Relaxed crystal structures

Ca3N2 (Pbca), relaxed in r2SCAN:
{"group": "Pbca", "cell": {"a": 6.175, "b": 6.439, "c": 17.834}, "sites": [["N", "8c", 0.0067, 0.2537, 0.1808], ["N", "8c", -0.0042, 0.6918, 0.0726], ["Ca", "8c", 0.8543, 0.3373, 0.0514], ["Ca", "8c", 0.8529, 0.6154, 0.2025], ["Ca", "8c", 0.2968, 0.4651, 0.1249]]}

Ca6FeN5 (Pbcm), relaxed in r2SCAN:
{"group": "Pbcm", "cell": {"a": 10.742, "b": 6.219, "c": 12.182}, "sites": [["Ca", "8e", 0.2512, 0.8507, 0.1211], ["Ca", "8e", 0.4495, 0.4508, 0.1216], ["Ca", "8e", 0.0503, 0.4487, 0.1194], ["Fe", "4d", 0.2469, 0.2497, 0.25], ["N", "4d", 0.2566, 0.5373, 0.25], ["N", "4d", 0.393, 0.1136, 0.25], ["N", "4d", 0.107, 0.0918, 0.25], ["N", "4c", 0.5833, 0.25, 0], ["N", "4c", 0.9173, 0.25, 0]]}

Ca5Fe2N4 (P4/ncc), relaxed in r2SCAN:
{"group": "P4/ncc", "origin": 2, "cell": {"a": 8.029, "c": 12.402}, "sites": [["Ca", "16g", 0.6311, 0.4234, 0.09], ["Ca", "4c", 0.25, 0.25, 0.1473], ["Fe", "8f", 0.4048, 0.5952, 0.25], ["N", "16g", 0.3617, 0.5537, 0.1065]]}

Ca11Si2N10 (Cm), no spin, relaxed in r2SCAN:
{"group": "Cm", "cell": {"a": 6.398, "b": 10.563, "c": 12.027, "beta": 92.75}, "sites": [["Ca", "4b", 0.2, 0.2121, 0.121], ["Ca", "2a", 0.5194, 0, 0.352], ["Ca", "4b", 0.1376, 0.2021, 0.3774], ["Ca", "2a", 0.3819, 0, 0.6232], ["Ca", "4b", 0.7592, 0.2039, 0.6141], ["Ca", "2a", 0.3769, 0, 0.915], ["Ca", "4b", 0.7368, 0.2023, 0.8717], ["Si", "2a", -0.0779, 0, 0.2492], ["Si", "2a", -0.0229, 0, 0.7446], ["N", "2a", 0.1862, 0, 0.2472], ["N", "4b", 0.803, 0.1401, 0.2685], ["N", "2a", 0.7115, 0, 0.7484], ["N", "4b", 0.1053, 0.1381, 0.7361], ["N", "4b", -0.0397, 0.3083, -0.0096], ["N", "4b", -0.05, 0.3347, 0.4984]]}

Ca3FeN3 (P63/m), relaxed in r2SCAN:
{"group": "P6_3/m", "cell": {"a": 7.167, "c": 4.962}, "sites": [["Ca", "6h", 0.3597, 0.0843, 0.25], ["Fe", "2c", "1/3", "2/3", 0.25], ["N", "6h", 0.1045, 0.6969, 0.25]]}

Ca6FeN5 (Pnma), relaxed in r2SCAN:
{"group": "Pbnm", "cell": {"a": 10.748, "b": 6.217, "c": 12.182}, "sites": [["Ca", "8d", 0.0005, 0.6004, 0.1211], ["Ca", "8d", 0.1993, 0.2023, 0.1224], ["Ca", "8d", 0.8001, 0.197, 0.1187], ["Fe", "4c", 0.997, 0.9994, 0.25], ["N", "4c", 0.0073, 0.2871, 0.25], ["N", "4c", 0.1439, 0.8657, 0.25], ["N", "4c", 0.8573, 0.8416, 0.25], ["N", "8d", 0.3331, 0.0025, -0.0002]]}

Ca6FeN5 (C2), relaxed in r2SCAN:
{"group": "I2", "cell": {"a": 7.524, "b": 5.915, "c": 9.096, "beta": 100.35}, "sites": [["Ca", "4c", 0.1383, 0.2837, 0.2179], ["Ca", "4c", -0.1167, 0.75, 0.1224], ["Ca", "4c", 0.2697, 0.2332, 0.9223], ["Fe", "2b", 0, 0.228, 0.5], ["N", "2a", 0, 0.0688, 0], ["N", "4c", 0.1985, 0.0558, 0.4283], ["N", "4c", 0.8897, 0.4151, 0.3155]]}

Ca6FeN5 (R3c), relaxed in r2SCAN:
{"group": "R3c", "cell": {"a": 6.258, "c": 36.928}, "sites": [["Ca", "18b", 0.5853, -0.0013, 0.038], ["Ca", "18b", 0.364, 1.0016, 0.9604], ["Fe", "6a", 0, 0, 0.0715], ["N", "18b", 0.2753, -0.0018, 0.0784], ["N", "6a", 0, 0, 0.1658], ["N", "6a", 0, 0, 0.3301]]}
